Relaxed structures: I41/a SrMoO4(001) on Pm-3m LaAlO3(100)

2 cells of SrMoO4(001) on 4 of LaAlO3(100), with [110] along [010]; the film is strained by −1.0% and −1.0% in the plane and +0.9% along its normal. The learned potential PET-MAD placed the film on the substrate, for up to three pairs of terminations. DFT then relaxed up to 6 Å on each side of the interface, with the rest of the substrate held and the rest of the film rigid, and the same atoms of each slab alone.

The interface (20 Al, 20 La, 14 Mo, 116 O and 14 Sr atoms), relaxed in r2SCAN+rVV10:
184
Lattice="7.5497 0 0 0 7.5497 0 0 0 53.76" pbc="T T F"
O 5.663 3.775 6.873
O 1.887 1.883 8.178
La 3.934 3.773 8.166
La 7.397 3.777 8.164
O 1.878 5.673 8.179
O 5.656 1.515 8.327
O 5.662 6.032 8.328
La 3.807 -0.001 8.446
La 7.521 7.549 8.446
O 5.663 3.773 9.958
O 1.889 0 10.144
Al 1.887 1.929 10.109
Al 1.886 5.62 10.11
O 0 1.873 10.159
O 3.774 1.874 10.162
Al 5.662 1.863 10.188
O 1.887 3.775 10.244
O 0 5.674 10.164
O 3.774 5.673 10.16
Al 5.662 5.685 10.188
O 5.662 7.548 10.45
La 3.756 3.777 12.05
La 0.033 0.003 12.082
La 3.739 0.002 12.081
O 1.886 1.855 12.058
O 5.664 2.01 12.06
La 0.015 3.777 12.051
O 5.661 5.537 12.059
O 1.888 5.694 12.058
O 1.887 0 13.947
O 5.662 0 13.947
O 0 1.887 13.947
Al 1.887 1.887 13.947
O 3.775 1.887 13.947
Al 5.662 1.887 13.947
O 1.887 3.775 13.947
O 5.662 3.775 13.947
O 0 5.662 13.947
Al 1.887 5.662 13.947
O 3.775 5.662 13.947
Al 5.662 5.662 13.947
La 0 0 15.834
La 3.775 0 15.834
O 1.887 1.887 15.834
O 5.662 1.887 15.834
La 0 3.775 15.834
La 3.775 3.775 15.834
O 1.887 5.662 15.834
O 5.662 5.662 15.834
O 1.887 0 17.722
O 5.662 0 17.722
O 0 1.887 17.722
Al 1.887 1.887 17.722
O 3.775 1.887 17.722
Al 5.662 1.887 17.722
O 1.887 3.775 17.722
O 5.662 3.775 17.722
O 0 5.662 17.722
Al 1.887 5.662 17.722
O 3.775 5.662 17.722
Al 5.662 5.662 17.722
La 0 0 19.609
La 3.775 0 19.609
O 1.887 1.887 19.609
O 5.662 1.887 19.609
La 0 3.775 19.609
La 3.775 3.775 19.609
O 1.887 5.662 19.609
O 5.662 5.662 19.609
O 5.672 3.773 21.406
O 3.776 5.675 21.434
Al 1.895 1.874 21.486
O 3.78 1.873 21.513
Al 5.655 1.915 21.51
O 7.544 1.873 21.514
O 1.885 3.767 21.491
Al 5.646 5.638 21.512
Al 1.903 5.665 21.473
O 1.881 7.547 21.473
O 5.666 0.01 21.621
O 7.548 5.667 21.552
O 2.009 5.656 23.343
O 1.912 1.862 23.38
La 0.066 3.764 23.362
La 3.683 3.787 23.421
O 5.508 5.469 23.419
La 0.069 7.539 23.402
La 3.716 7.518 23.42
O 5.629 2.16 23.491
O 7.482 5.569 24.952
O 5.637 0.026 25.121
O 1.871 3.769 25.143
O 1.915 7.494 25.079
Al 1.818 5.618 25.218
Al 5.694 5.837 25.214
Al 5.725 1.764 25.253
Al 1.83 1.859 25.264
O 7.525 1.921 25.325
O 3.808 1.962 25.44
O 3.898 5.499 25.473
O 5.519 2.679 26.852
O 2.11 1.735 27.111
O 6.125 5.574 27.119
O 1.431 5.873 27.134
Mo 3.826 2.212 27.515
Sr 3.792 6.008 27.892
Sr 7.539 2.156 28.024
Mo 7.542 5.842 28.151
O 4.319 0.835 28.519
O 3.478 3.609 28.554
O 7.303 7.381 28.99
O 0.252 4.428 29.18
O 2.297 6.431 29.95
O 1.573 1.729 30.035
O 6.031 2.589 30.038
O 5.339 5.48 29.959
Sr 5.662 0.285 30.925
Sr 2.017 4.042 30.931
Mo 1.906 0.283 30.978
Mo 5.75 4.061 30.965
O 3.364 0.64 31.928
O 4.309 3.716 31.941
O 0.465 7.452 31.937
O 7.179 4.415 31.952
O 6.179 1.823 32.94
O 1.484 2.512 32.946
O 2.404 5.597 32.94
O 5.259 6.287 32.946
Mo 0.056 2.163 33.936
Sr 3.831 2.162 33.939
Sr 0.056 5.937 33.939
Mo 3.831 5.938 33.936
O 0.398 0.737 34.933
O 7.259 3.588 34.931
O 4.173 4.512 34.933
O 3.484 7.363 34.931
O 5.372 1.701 35.946
O 2.286 2.625 35.945
O 1.597 5.476 35.946
O 6.061 6.4 35.945
Sr 1.944 0.276 36.938
Mo 5.718 0.276 36.941
Mo 1.943 4.051 36.941
Sr 5.718 4.051 36.938
O 7.145 0.625 37.932
O 0.517 3.711 37.939
O 3.37 4.399 37.932
O 4.292 7.486 37.939
O 2.404 1.823 38.941
O 5.259 2.512 38.946
O 6.179 5.597 38.941
O 1.484 6.287 38.946
Sr 0.056 2.162 39.94
Mo 3.831 2.163 39.937
Mo 0.056 5.938 39.937
Sr 3.831 5.937 39.94
O 4.173 0.737 40.933
O 3.484 3.588 40.932
O 0.398 4.512 40.933
O 7.259 7.363 40.932
O 1.584 1.701 41.963
O 6.076 2.625 41.962
O 5.359 5.476 41.963
O 2.301 6.4 41.962
Mo 1.944 0.276 42.95
Sr 5.719 0.275 42.945
Sr 1.945 4.05 42.945
Mo 5.719 4.051 42.95
O 3.393 0.621 43.916
O 4.272 3.711 43.92
O 7.167 4.396 43.916
O 0.497 7.486 43.92
O 6.106 1.843 44.95
O 1.556 2.487 44.954
O 2.331 5.617 44.95
O 5.331 6.262 44.954
Mo 0.057 2.159 45.882
Sr 3.831 2.158 45.903
Sr 0.056 5.933 45.903
Mo 3.831 5.934 45.882
O 0.317 0.736 46.871
O 7.348 3.579 46.875
O 4.092 4.511 46.871
O 3.573 7.354 46.875

The strained slab of I41/a SrMoO4(001) alone (14 Mo, 56 O and 14 Sr atoms), relaxed in r2SCAN+rVV10:
84
Lattice="7.5497 0 0 0 7.5497 0 0 0 33.6" pbc="T T F"
O 2.388 1.88 6.864
O 5.233 2.401 6.864
O 6.163 5.655 6.864
O 1.458 6.176 6.864
Sr 0.035 2.136 7.837
Sr 3.81 5.911 7.837
Mo 3.812 2.137 7.854
Mo 0.037 5.912 7.854
O 4.137 0.638 8.784
O 3.49 3.635 8.787
O 0.362 4.413 8.784
O 7.265 7.41 8.787
O 1.582 1.696 9.822
O 6.044 2.579 9.823
O 5.357 5.471 9.822
O 2.269 6.354 9.823
Sr 5.703 0.249 10.792
Mo 1.928 0.251 10.793
Sr 1.928 4.024 10.792
Mo 5.703 4.026 10.793
O 3.356 0.609 11.777
O 4.277 3.67 11.781
O 7.131 4.383 11.777
O 0.502 7.444 11.781
O 6.165 1.794 12.801
O 1.47 2.483 12.806
O 2.391 5.569 12.801
O 5.245 6.258 12.806
Mo 0.042 2.134 13.797
Sr 3.817 2.133 13.8
Sr 0.042 5.908 13.8
Mo 3.817 5.909 13.797
O 0.384 0.708 14.793
O 7.245 3.56 14.792
O 4.159 4.483 14.793
O 3.47 7.334 14.792
O 5.358 1.672 15.806
O 2.272 2.597 15.806
O 1.583 5.447 15.806
O 6.047 6.372 15.806
Sr 1.93 0.248 16.799
Mo 5.704 0.247 16.802
Mo 1.929 4.022 16.802
Sr 5.705 4.022 16.799
O 7.131 0.596 17.793
O 0.504 3.682 17.799
O 3.357 4.371 17.793
O 4.278 7.457 17.799
O 2.391 1.794 18.801
O 5.245 2.483 18.806
O 6.165 5.569 18.801
O 1.47 6.258 18.806
Sr 0.042 2.133 19.8
Mo 3.817 2.134 19.797
Mo 0.042 5.909 19.797
Sr 3.817 5.908 19.8
O 4.159 0.708 20.794
O 3.47 3.56 20.792
O 0.384 4.483 20.794
O 7.245 7.334 20.792
O 1.57 1.672 21.823
O 6.062 2.596 21.823
O 5.345 5.447 21.823
O 2.287 6.371 21.823
Mo 1.93 0.247 22.81
Sr 5.706 0.246 22.806
Sr 1.931 4.021 22.806
Mo 5.705 4.022 22.81
O 3.379 0.592 23.776
O 4.258 3.682 23.781
O 7.154 4.367 23.776
O 0.483 7.457 23.781
O 6.092 1.814 24.811
O 1.543 2.458 24.814
O 2.317 5.589 24.811
O 5.317 6.233 24.814
Mo 0.043 2.131 25.742
Mo 3.817 5.905 25.742
Sr 3.817 2.129 25.764
Sr 0.042 5.904 25.764
O 0.303 0.708 26.731
O 7.334 3.55 26.736
O 4.078 4.482 26.731
O 3.559 7.325 26.736

The interface (20 Al, 20 La, 14 Mo, 116 O and 14 Sr atoms), relaxed in r2SCAN+rVV10:
184
Lattice="7.5497 0 0 0 7.5497 0 0 0 53.76" pbc="T T F"
O 0.111 2.016 7.333
O 3.663 2.019 7.332
O 0.109 5.532 7.333
O 3.662 5.53 7.332
O 5.662 7.549 7.344
Al 5.663 1.917 7.387
O 5.663 3.774 7.433
Al 5.663 5.633 7.387
Al 1.887 1.713 7.492
Al 1.886 5.838 7.493
O 1.888 0 7.622
La 3.849 0.001 9.213
La 7.475 0.002 9.213
O 5.661 1.831 9.229
O 1.887 2.134 9.236
La 3.841 3.777 9.207
La 7.483 3.776 9.208
O 1.887 5.41 9.235
O 5.661 5.715 9.229
O 1.886 7.548 11.002
Al 1.888 1.913 11.119
O 3.782 1.868 11.117
Al 5.662 1.879 11.138
O 7.543 1.874 11.117
O 5.661 3.774 11.087
Al 1.888 5.634 11.119
O 3.781 5.678 11.116
Al 5.662 5.668 11.137
O 7.543 5.672 11.117
O 5.666 7.549 11.147
O 1.892 3.774 11.253
La 0 0 13
La 3.775 0 13
O 1.887 1.887 13
O 5.662 1.887 13
La 0 3.775 13
La 3.775 3.775 13
O 1.887 5.662 13
O 5.662 5.662 13
O 1.887 0 14.887
O 5.662 0 14.887
O 0 1.887 14.887
Al 1.887 1.887 14.887
O 3.775 1.887 14.887
Al 5.662 1.887 14.887
O 1.887 3.775 14.887
O 5.662 3.775 14.887
O 0 5.662 14.887
Al 1.887 5.662 14.887
O 3.775 5.662 14.887
Al 5.662 5.662 14.887
La 0 0 16.775
La 3.775 0 16.775
O 1.887 1.887 16.775
O 5.662 1.887 16.775
La 0 3.775 16.775
La 3.775 3.775 16.775
O 1.887 5.662 16.775
O 5.662 5.662 16.775
O 1.887 0 18.662
O 5.662 0 18.662
O 0 1.887 18.662
Al 1.887 1.887 18.662
O 3.775 1.887 18.662
Al 5.662 1.887 18.662
O 1.887 3.775 18.662
O 5.662 3.775 18.662
O 0 5.662 18.662
Al 1.887 5.662 18.662
O 3.775 5.662 18.662
Al 5.662 5.662 18.662
La 3.793 0.004 20.547
La 7.543 0.009 20.544
La 3.775 3.772 20.538
O 5.673 1.833 20.558
O 1.863 1.983 20.56
La 0.007 3.771 20.551
O 1.903 5.553 20.561
O 5.637 5.73 20.556
O 1.96 7.538 22.248
O 5.735 3.791 22.321
O 3.756 1.958 22.419
O 0.001 5.741 22.412
Al 1.872 5.678 22.448
O 5.585 0.003 22.545
O 0.005 1.792 22.478
Al 1.887 1.849 22.471
Al 5.655 1.908 22.467
O 3.764 5.59 22.497
Al 5.675 5.657 22.463
O 1.816 3.765 22.653
O 5.602 2.083 24.316
La 3.82 3.808 24.277
O 1.797 5.975 24.336
La 0.03 7.514 24.301
La 3.734 7.515 24.317
O 1.895 1.507 24.387
La 7.549 3.762 24.381
O 5.718 5.57 24.373
O 2.037 3.725 25.811
O 3.649 5.699 26.205
O 0.089 5.208 26.37
O 7.103 1.98 26.522
O 4.33 1.228 26.594
Mo 1.911 5.384 26.834
O 1.585 7.142 27.164
Sr 1.947 1.955 27.37
Sr 5.64 5.701 27.514
Mo 5.692 1.796 27.561
O 5.221 3.342 28.314
O 2.151 4.528 28.379
O 6.046 0.424 28.623
O 0.335 2.426 29.414
O 3.368 1.423 29.483
O 7.126 5.295 29.545
O 4.145 6.17 29.55
Sr 3.707 3.838 30.391
Mo 7.53 3.835 30.445
Mo 3.798 0.042 30.515
Sr 0.021 0.052 30.505
O 6.089 3.429 31.397
O 1.412 4.176 31.44
O 2.333 7.218 31.449
O 5.234 0.426 31.487
O 0.455 1.595 32.457
O 3.309 2.285 32.462
O 4.23 5.37 32.457
O 7.084 6.059 32.462
Mo 1.881 1.936 33.453
Sr 5.656 1.935 33.456
Sr 1.881 5.71 33.456
Mo 5.656 5.71 33.453
O 2.223 0.51 34.449
O 1.535 3.361 34.448
O 5.998 4.285 34.449
O 5.309 7.136 34.448
O 7.197 1.474 35.462
O 4.111 2.398 35.462
O 3.422 5.249 35.462
O 0.337 6.173 35.462
Sr 3.769 0.049 36.455
Mo 7.543 0.049 36.458
Mo 3.768 3.824 36.458
Sr 7.544 3.824 36.455
O 1.421 0.397 37.449
O 5.196 4.172 37.449
O 2.343 3.484 37.456
O 6.118 7.258 37.456
O 4.23 1.595 38.457
O 7.084 2.285 38.463
O 0.455 5.37 38.457
O 3.309 6.059 38.463
Sr 1.881 1.935 39.456
Mo 5.656 1.936 39.453
Mo 1.881 5.71 39.453
Sr 5.656 5.71 39.456
O 5.998 0.51 40.45
O 5.309 3.361 40.448
O 2.223 4.285 40.45
O 1.535 7.136 40.448
O 3.409 1.474 41.479
O 0.351 2.397 41.479
O 7.184 5.248 41.479
O 4.126 6.172 41.479
Mo 3.769 0.049 42.467
Sr 7.545 0.048 42.462
Sr 3.77 3.822 42.462
Mo 7.544 3.824 42.467
O 5.218 0.394 43.433
O 6.097 3.484 43.437
O 1.443 4.169 43.433
O 2.322 7.259 43.437
O 0.382 1.615 44.467
O 3.382 2.26 44.47
O 4.157 5.39 44.467
O 7.157 6.035 44.47
Mo 1.882 1.932 45.398
Sr 5.656 1.931 45.42
Sr 1.881 5.706 45.42
Mo 5.657 5.707 45.398
O 2.142 0.509 46.388
O 1.623 3.351 46.392
O 5.917 4.284 46.388
O 5.398 7.126 46.392

The interface (20 Al, 20 La, 14 Mo, 116 O and 14 Sr atoms), relaxed in r2SCAN+rVV10:
184
Lattice="7.5497 0 0 0 7.5497 0 0 0 56" pbc="T T F"
O 5.934 1.886 7.6
O 5.935 5.662 7.6
La 7.214 0.001 7.81
La 7.213 3.775 7.81
O 1.81 0 9.291
O 1.813 3.774 9.292
O 0.097 1.887 9.446
Al 5.506 1.888 9.443
O 0.097 5.66 9.445
Al 5.505 5.664 9.443
O 5.719 0 9.584
Al 1.943 1.887 9.629
O 5.716 3.775 9.583
Al 1.943 5.662 9.629
O 3.734 1.888 9.685
O 3.733 5.665 9.683
La 3.81 0.002 11.374
La 7.515 0.005 11.409
O 1.842 1.884 11.43
O 5.708 1.887 11.396
La 3.811 3.779 11.373
La 7.513 3.778 11.408
O 1.843 5.661 11.43
O 5.706 5.66 11.396
O 1.887 0 13.294
O 5.662 0 13.294
O 0 1.887 13.294
Al 1.887 1.887 13.294
O 3.775 1.887 13.294
Al 5.662 1.887 13.294
O 1.887 3.775 13.294
O 5.662 3.775 13.294
O 0 5.662 13.294
Al 1.887 5.662 13.294
O 3.775 5.662 13.294
Al 5.662 5.662 13.294
La 0 0 15.182
La 3.775 0 15.182
O 1.887 1.887 15.182
O 5.662 1.887 15.182
La 0 3.775 15.182
La 3.775 3.775 15.182
O 1.887 5.662 15.182
O 5.662 5.662 15.182
O 1.887 0 17.069
O 5.662 0 17.069
O 0 1.887 17.069
Al 1.887 1.887 17.069
O 3.775 1.887 17.069
Al 5.662 1.887 17.069
O 1.887 3.775 17.069
O 5.662 3.775 17.069
O 0 5.662 17.069
Al 1.887 5.662 17.069
O 3.775 5.662 17.069
Al 5.662 5.662 17.069
La 0 0 18.957
La 3.775 0 18.957
O 1.887 1.887 18.957
O 5.662 1.887 18.957
La 0 3.775 18.957
La 3.775 3.775 18.957
O 1.887 5.662 18.957
O 5.662 5.662 18.957
O 3.767 1.845 20.826
Al 5.669 1.887 20.833
O 5.618 3.777 20.835
O 3.769 5.704 20.825
Al 5.664 5.662 20.838
O 5.708 7.547 20.84
O 1.843 0 20.861
O 0.008 1.932 20.858
Al 1.883 1.886 20.85
O 1.929 3.774 20.866
O 0.005 5.618 20.869
Al 1.886 5.663 20.852
La 3.74 0.001 22.72
O 5.617 1.888 22.693
La 3.743 3.772 22.709
O 5.602 5.661 22.723
O 1.942 1.879 22.772
La 0.038 3.782 22.786
O 1.945 5.67 22.764
La 0.039 7.541 22.782
Al 5.72 1.88 24.479
O 7.502 1.88 24.473
Al 5.715 5.667 24.521
O 7.512 5.667 24.517
O 1.94 3.795 24.564
O 1.95 7.527 24.592
Al 1.728 1.891 24.713
O 3.895 1.884 24.697
Al 1.75 5.657 24.737
O 5.595 3.774 24.777
O 3.856 5.665 24.781
O 5.579 7.548 24.782
La 3.518 0.035 26.336
La 3.563 3.745 26.302
O 2.139 1.9 26.495
O 2.161 5.639 26.748
O 5.345 4.414 28.303
O 5.617 7.299 28.399
O 2.296 0.4 28.732
O 2.872 3.244 28.769
Sr 1.843 5.564 29.192
Mo 5.591 5.805 29.366
Sr 5.755 2.044 29.517
Mo 2.203 1.88 29.654
O 0.546 2.301 30.226
O 7.112 5.46 30.23
O 4.158 5.96 30.388
O 3.506 1.656 30.847
O 6.169 0.388 31.386
O 1.471 7.222 31.388
O 5.331 3.49 31.456
O 2.387 4.107 31.496
Mo 0.049 0.007 32.377
Mo 3.843 3.706 32.43
Sr 0.074 3.803 32.399
Sr 3.841 7.439 32.474
O 7.233 6.116 33.35
O 0.436 1.435 33.353
O 4.186 5.129 33.429
O 3.532 2.317 33.482
O 5.386 0.427 34.423
O 6.076 3.281 34.429
O 1.612 4.202 34.423
O 2.301 7.056 34.429
Sr 1.951 1.854 35.422
Mo 5.727 1.854 35.419
Mo 1.952 5.628 35.419
Sr 5.726 5.628 35.422
O 7.152 1.507 36.414
O 4.301 2.196 36.416
O 3.377 5.282 36.414
O 0.526 5.971 36.416
O 2.414 0.309 37.428
O 1.49 3.394 37.429
O 6.189 4.084 37.428
O 5.265 7.169 37.429
Mo 0.065 3.74 38.424
Sr 3.84 3.741 38.422
Sr 0.065 7.516 38.422
Mo 3.84 7.515 38.424
O 4.188 1.393 39.415
O 7.275 2.315 39.422
O 0.414 5.168 39.415
O 3.5 6.09 39.422
O 1.612 0.427 40.424
O 2.301 3.281 40.429
O 5.386 4.202 40.424
O 6.076 7.056 40.429
Mo 1.952 1.854 41.42
Sr 5.726 1.854 41.423
Sr 1.951 5.628 41.423
Mo 5.727 5.628 41.42
O 3.377 1.507 42.415
O 0.526 2.196 42.416
O 7.152 5.282 42.415
O 4.301 5.971 42.416
O 6.189 0.324 43.446
O 5.265 3.382 43.446
O 2.414 4.099 43.446
O 1.49 7.157 43.446
Sr 0.064 3.742 44.428
Mo 3.84 3.742 44.433
Mo 0.065 7.516 44.433
Sr 3.839 7.517 44.428
O 0.41 1.415 45.399
O 3.5 2.295 45.404
O 4.185 5.19 45.399
O 7.275 6.069 45.404
O 5.407 0.354 46.434
O 6.051 3.354 46.437
O 1.632 4.129 46.434
O 2.276 7.129 46.437
Sr 1.947 1.854 47.386
Mo 5.723 1.854 47.365
Mo 1.948 5.629 47.365
Sr 5.722 5.628 47.386
O 7.143 1.596 48.359
O 4.3 2.115 48.354
O 3.368 5.37 48.359
O 0.525 5.89 48.354
